Relaxed crystal structures

CaFe2(PO4)2(OH) (Pbam), relaxed in r2SCAN+U:
{"group": "Pbam", "cell": {"a": 9.55, "b": 10.821, "c": 6.421}, "sites": [["Ca", "4g", 0.0769, 0.2645, 0], ["Fe", "4e", 0, 0, 0.2624], ["Fe", "4h", 0.1608, 0.4447, 0.5], ["H", "4h", 0.1758, 0.118, 0.5], ["P", "4g", 0.2048, 0.5223, 0], ["P", "4h", 0.0877, 0.7554, 0.5], ["O", "4g", 0.1322, 0.035, 0], ["O", "4g", 0.1474, 0.6518, 0], ["O", "4h", 0.0502, 0.615, 0.5], ["O", "4h", 0.1606, 0.0285, 0.5], ["O", "4h", 0.2524, 0.2736, 0.5], ["O", "8i", 0.0229, 0.8139, 0.3041], ["O", "8i", 0.1583, 0.4411, 0.1872]]}

Ca2FeScO6 (P21/c), relaxed in r2SCAN+U:
{"group": "P2_1/n", "cell": {"a": 5.371, "b": 5.467, "c": 7.635, "beta": 90.32}, "sites": [["Ca", "4e", 0.9898, 0.0461, 0.2503], ["Sc", "2c", 0, 0.5, 0], ["Fe", "2b", 0.5, 0, 0], ["O", "4e", 0.0797, 0.4789, 0.2643], ["O", "4e", 0.6923, 0.2782, 0.043], ["O", "4e", 0.2224, 0.1957, -0.041]]}

NaNd2FeO6 (P21/c), relaxed in r2SCAN+U:
{"group": "P2_1/n", "cell": {"a": 5.422, "b": 5.787, "c": 7.773, "beta": 89.52}, "sites": [["Nd", "4e", 0.9826, 0.0685, 0.2481], ["Na", "2c", 0, 0.5, 0], ["Fe", "2b", 0.5, 0, 0], ["O", "4e", 0.0975, 0.4655, 0.273], ["O", "4e", 0.6698, 0.2736, 0.0565], ["O", "4e", 0.2195, 0.174, -0.0443]]}

NaNd2FeO6 (P21), relaxed in r2SCAN+U:
{"group": "P2_1", "cell": {"a": 5.549, "b": 5.712, "c": 8.199, "beta": 90.92}, "sites": [["Nd", "2a", 0.7428, 0.06, 0.0004], ["Na", "2a", 0.7737, 0.978, 0.5086], ["Nd", "2a", 0.7371, 0.5069, 0.7133], ["Fe", "2a", 0.2488, 0.007, 0.7621], ["O", "2a", 0.8387, 0.4767, 0.0093], ["O", "2a", 0.6526, 0.554, 0.4454], ["O", "2a", 0.4367, 0.2692, 0.8271], ["O", "2a", 0.0855, 0.7271, 0.7166], ["O", "2a", 0.9702, 0.1747, 0.7316], ["O", "2a", 0.5158, 0.8147, 0.8171]]}

NaNd2FeO6 (Cm), relaxed in r2SCAN+U:
{"group": "Cm", "cell": {"a": 11.954, "b": 9.347, "c": 5.445, "beta": 90.83}, "sites": [["Na", "2a", 0, 0, 0], ["Na", "2a", 0.1886, 0, 0.5159], ["Nd", "4b", 0.1942, 0.3071, 0.0517], ["Nd", "4b", 0.4766, 0.1914, 0.556], ["Fe", "2a", 0.3864, 0, 0.0955], ["Fe", "2a", 0.7844, 0, 0.6021], ["O", "2a", 0.3853, 0, 0.7664], ["O", "2a", 0.5312, 0, 0.2383], ["O", "2a", 0.6395, 0, 0.7428], ["O", "2a", 0.7815, 0, 0.2712], ["O", "4b", 0.0764, 0.1717, 0.2937], ["O", "4b", 0.1054, 0.1739, 0.7603], ["O", "4b", 0.3266, 0.1486, 0.2435], ["O", "4b", 0.3475, 0.3526, 0.7528]]}
